Relaxed surfaces of CaZnSi2O6 (C2/c)

Miller indices refer to the conventional cell with roughly a = 9.8 Å, b = 9.0 Å, c = 5.2 Å, beta = 105.8°. A slab's termination, or an adsorbate's site, needn't be the most stable one. Unless it was free, the lattice is the bulk crystal's, which may come from another functional.

A (110) slab with H2O added as an adsorbate (8 Ca, 2 H, 49 O, 16 Si and 8 Zn atoms), relaxed in r2SCAN with the first 20 atoms held:
83
Lattice="-3.9089 6.5033 0 -6.6034 -6.5033 0 0 0 27.6517" pbc="T T F"
O -5.893 -5.655 6.249
O -4.546 0.848 6.249
O -5.948 -2.834 6.757
O -4.601 3.669 6.756
Zn -5.312 -0.815 6.868
Zn -3.965 5.689 6.868
Si -5.756 -4.388 7.189
Si -4.409 2.116 7.189
O -7.043 -0.251 7.55
O -1.787 -0.251 7.55
Ca -7.799 -2.278 8.139
Ca -2.542 -2.278 8.139
O -8.237 2.118 8.092
O -2.981 2.118 8.092
O -6.98 -4.57 8.402
O -5.633 1.934 8.402
Si -7.044 1.018 8.515
Si -1.788 1.018 8.515
O -9.692 -1.055 8.644
O -4.436 -1.055 8.644
Si -4.794 -1.451 10.144
O -7.319 0.688 10.054
O -2.053 0.69 10.056
Si -3.447 5.049 10.142
O -6.238 -2.295 10.196
O -4.886 4.196 10.182
O -8.85 -2.582 10.488
O -3.596 -2.585 10.481
Ca -5.331 -4.702 10.568
Ca -3.955 1.814 10.596
O -10.069 -0.282 11.232
O -4.805 -0.272 11.229
Si -7.435 -2.558 11.374
Si -6.085 3.938 11.355
O -7.116 -4.018 11.909
O -5.767 2.481 11.899
Zn -6.577 0.581 11.95
Zn -1.317 0.578 11.963
O -2.173 -1.353 12.399
O -7.442 -1.341 12.418
O -8.351 1.345 12.734
O -3.07 1.34 12.765
Zn -9.194 -0.582 13.211
Zn -3.94 -0.577 13.191
O -4.767 -2.476 13.252
O -3.343 4.004 13.289
Si -4.449 -3.939 13.774
Si -3.075 2.534 13.841
O -5.719 0.263 13.911
O -0.435 0.258 13.906
Ca -5.183 4.645 14.527
Ca -6.573 -1.806 14.571
O -1.663 2.539 14.734
O -6.943 2.577 14.651
Si -7.061 -5.093 15.02
O -5.634 -4.206 14.963
Si -5.744 1.447 14.993
O -4.321 2.3 14.951
O -3.137 -0.694 15.054
O -8.482 -0.673 15.176
O -6.138 1.023 16.48
O -0.724 0.973 16.52
Si -3.401 -1.014 16.589
O -4.877 -1.825 16.703
Si -8.755 -1.023 16.711
O -3.502 4.49 16.834
O -2.271 -2.202 16.993
Ca -8.05 2.202 16.988
O -7.481 -2.052 17.141
Ca -2.452 2.265 17.345
O -3.38 0.221 17.582
O -8.852 0.219 17.72
Si -6.026 -1.84 17.94
Si -4.791 4.213 17.943
Zn -5.127 0.901 18.217
Zn -6.78 -6.076 18.395
O -4.543 2.697 18.38
O -5.633 -3.303 18.568
O -5.975 -0.616 18.916
H -6.416 -3.757 19.041
O -4.751 5.313 19.061
O -7.678 -4.556 19.212
H -1.391 1.761 20.101

A (110) slab with H2O added as an adsorbate (8 Ca, 2 H, 49 O, 16 Si and 8 Zn atoms), relaxed in r2SCAN with the first 20 atoms held:
83
Lattice="-3.9089 6.5033 0 -6.6034 -6.5033 0 0 0 27.6517" pbc="T T F"
O -5.893 -5.655 6.249
O -4.546 0.848 6.249
O -5.948 -2.834 6.757
O -4.601 3.669 6.756
Zn -5.312 -0.815 6.868
Zn -3.965 5.689 6.868
Si -5.756 -4.388 7.189
Si -4.409 2.116 7.189
O -7.043 -0.251 7.55
O -1.787 -0.251 7.55
Ca -7.799 -2.278 8.139
Ca -2.542 -2.278 8.139
O -8.237 2.118 8.092
O -2.981 2.118 8.092
O -6.98 -4.57 8.402
O -5.633 1.934 8.402
Si -7.044 1.018 8.515
Si -1.788 1.018 8.515
O -9.692 -1.055 8.644
O -4.436 -1.055 8.644
Si -4.795 -1.451 10.144
O -7.319 0.688 10.054
O -2.053 0.69 10.056
Si -3.447 5.05 10.142
O -6.238 -2.294 10.196
O -4.886 4.197 10.182
O -8.851 -2.581 10.488
O -3.596 -2.584 10.481
Ca -5.331 -4.702 10.568
Ca -3.955 1.814 10.597
O -10.069 -0.281 11.232
O -4.805 -0.272 11.23
Si -7.435 -2.558 11.374
Si -6.085 3.938 11.356
O -7.116 -4.017 11.908
O -5.767 2.481 11.898
Zn -6.576 0.582 11.95
Zn -1.317 0.579 11.963
O -2.173 -1.353 12.399
O -7.442 -1.34 12.418
O -8.351 1.345 12.734
O -3.069 1.341 12.765
Zn -9.194 -0.581 13.21
Zn -3.94 -0.577 13.191
O -4.767 -2.476 13.253
O -3.342 4.005 13.29
Si -4.448 -3.939 13.775
Si -3.074 2.536 13.841
O -5.718 0.263 13.912
O -0.435 0.259 13.904
Ca -5.182 4.647 14.529
Ca -6.573 -1.806 14.57
O -1.661 2.541 14.733
O -6.942 2.578 14.652
Si -7.06 -5.093 15.019
O -5.634 -4.206 14.965
Si -5.743 1.448 14.993
O -4.321 2.301 14.95
O -3.138 -0.694 15.055
O -8.481 -0.67 15.175
O -6.136 1.026 16.481
O -0.727 0.97 16.517
Si -3.401 -1.012 16.59
O -4.877 -1.823 16.705
Si -8.756 -1.018 16.71
O -3.501 4.493 16.833
O -2.27 -2.2 16.994
Ca -8.047 2.205 16.989
O -7.481 -2.046 17.141
Ca -2.45 2.269 17.344
O -3.378 0.224 17.581
O -8.854 0.225 17.718
Si -6.027 -1.834 17.94
Si -4.79 4.217 17.944
Zn -5.124 0.905 18.218
Zn -6.782 -6.07 18.394
O -4.54 2.701 18.381
O -5.634 -3.298 18.569
O -5.976 -0.61 18.916
H -6.412 -3.749 19.048
O -4.749 5.317 19.061
O -7.678 -4.55 19.212
H -1.406 1.753 20.091

A (110) slab with NH3 added as an adsorbate (8 Ca, 3 H, 1 N, 48 O, 16 Si and 8 Zn atoms), relaxed in r2SCAN with the first 20 atoms held:
84
Lattice="-3.9089 6.5033 0 -6.6034 -6.5033 0 0 0 27.6517" pbc="T T F"
O -5.893 -5.655 6.249
O -4.546 0.848 6.249
O -5.948 -2.834 6.757
O -4.601 3.669 6.756
Zn -5.312 -0.815 6.868
Zn -3.965 5.689 6.868
Si -5.756 -4.388 7.189
Si -4.409 2.116 7.189
O -7.043 -0.251 7.55
O -1.787 -0.251 7.55
Ca -7.799 -2.278 8.139
Ca -2.542 -2.278 8.139
O -8.237 2.118 8.092
O -2.981 2.118 8.092
O -6.98 -4.57 8.402
O -5.633 1.934 8.402
Si -7.044 1.018 8.515
Si -1.788 1.018 8.515
O -9.692 -1.055 8.644
O -4.436 -1.055 8.644
Si -4.792 -1.452 10.145
O -7.312 0.688 10.054
O -2.063 0.688 10.054
Si -3.447 5.05 10.144
O -6.232 -2.302 10.18
O -4.888 4.204 10.2
O -8.85 -2.583 10.481
O -3.59 -2.577 10.488
Ca -5.316 -4.697 10.569
Ca -3.983 1.804 10.57
O -10.065 -0.273 11.227
O -4.814 -0.278 11.236
Si -7.428 -2.563 11.355
Si -6.086 3.946 11.379
O -7.11 -4.023 11.889
O -5.774 2.483 11.909
Zn -6.572 0.575 11.958
Zn -1.324 0.582 11.952
O -7.429 -1.35 12.4
O -2.185 -1.341 12.425
O -8.334 1.338 12.731
O -3.097 1.353 12.735
Zn -9.201 -0.578 13.189
Zn -3.935 -0.577 13.219
O -4.717 -2.495 13.264
O -3.427 4.037 13.253
Si -4.428 -3.964 13.789
Si -3.1 2.574 13.775
O -5.693 0.258 13.942
O -0.461 0.281 13.904
Ca -6.545 -1.845 14.536
O -1.667 2.609 14.62
Ca -5.203 4.723 14.608
O -6.933 2.535 14.7
Si -7.103 -5.04 14.987
O -5.643 -4.216 14.952
Si -5.706 1.427 15.036
O -4.282 2.302 14.968
O -8.393 -0.649 15.062
O -3.228 -0.682 15.156
O -0.891 1.059 16.473
Si -8.712 -1.015 16.583
O -6.027 1.059 16.556
O -3.591 4.715 16.636
Si -3.514 -1.037 16.69
O -4.913 -1.989 16.76
O -7.582 -2.201 16.996
Ca -7.941 2.245 16.959
Ca -2.836 2.235 17.045
O -2.284 -2.096 17.124
O -8.669 0.223 17.584
O -3.617 0.203 17.692
Si -6.17 -2.271 17.914
Si -4.707 4.549 17.947
Zn -6.528 -5.64 18.216
O -5.902 -3.802 18.328
Zn -5.414 0.531 18.396
O -4.32 3.112 18.5
O -0.755 -0.679 18.884
O -6.098 -1.154 19.007
H -5.342 2.447 19.915
N -5.905 1.597 20.039
H -6.879 1.825 20.2
H -5.589 1.072 20.846

A (110) slab (8 Ca, 48 O, 16 Si and 8 Zn atoms), relaxed in r2SCAN with the first 20 atoms held:
80
Lattice="-3.9089 6.5033 0 -6.6034 -6.5033 0 0 0 27.6517" pbc="T T F"
O -5.893 -5.655 6.249
O -4.546 0.848 6.249
O -5.948 -2.834 6.757
O -4.601 3.669 6.756
Zn -5.312 -0.815 6.868
Zn -3.965 5.689 6.868
Si -5.756 -4.388 7.189
Si -4.409 2.116 7.189
O -7.043 -0.251 7.55
O -1.787 -0.251 7.55
Ca -7.799 -2.278 8.139
Ca -2.542 -2.278 8.139
O -8.237 2.118 8.092
O -2.981 2.118 8.092
O -6.98 -4.57 8.402
O -5.633 1.934 8.402
Si -7.044 1.018 8.515
Si -1.788 1.018 8.515
O -9.692 -1.055 8.644
O -4.436 -1.055 8.644
Si -4.792 -1.453 10.144
O -7.316 0.688 10.054
O -2.06 0.688 10.054
Si -3.445 5.051 10.144
O -6.232 -2.301 10.191
O -4.885 4.202 10.191
O -8.846 -2.579 10.484
O -3.59 -2.579 10.485
Ca -5.322 -4.697 10.572
Ca -3.974 1.806 10.572
O -10.066 -0.275 11.231
O -4.811 -0.275 11.231
Si -7.429 -2.561 11.368
Si -6.082 3.942 11.368
O -7.117 -4.023 11.899
O -5.77 2.48 11.899
Zn -6.577 0.577 11.955
Zn -1.321 0.578 11.956
O -7.434 -1.347 12.414
O -2.178 -1.347 12.414
O -8.343 1.345 12.737
O -3.087 1.345 12.737
Zn -9.199 -0.58 13.195
Zn -3.943 -0.581 13.196
O -4.751 -2.482 13.252
O -3.404 4.021 13.252
Si -4.438 -3.944 13.783
Si -3.091 2.559 13.783
O -5.71 0.273 13.921
O -0.454 0.273 13.921
Ca -6.546 -1.809 14.58
Ca -5.198 4.694 14.58
O -6.93 2.578 14.666
O -1.674 2.577 14.666
Si -7.076 -5.053 15.008
O -5.635 -4.205 14.96
Si -5.729 1.451 15.007
O -4.288 2.299 14.961
O -8.46 -0.69 15.097
O -3.204 -0.691 15.097
O -6.085 1.054 16.508
O -0.829 1.054 16.508
Si -8.733 -1.02 16.637
Si -3.477 -1.02 16.637
O -4.889 -1.934 16.747
O -3.542 4.569 16.748
Ca -7.979 2.278 17.011
Ca -2.722 2.278 17.014
O -7.542 -2.12 17.06
O -2.286 -2.12 17.061
O -8.734 0.25 17.6
O -3.478 0.25 17.6
Si -6.112 -2.117 17.963
Si -4.765 4.387 17.963
Zn -6.556 -5.689 18.284
Zn -5.209 0.814 18.283
O -5.92 -3.67 18.395
O -4.572 2.834 18.395
O -5.975 -0.849 18.902
O -4.628 5.654 18.903
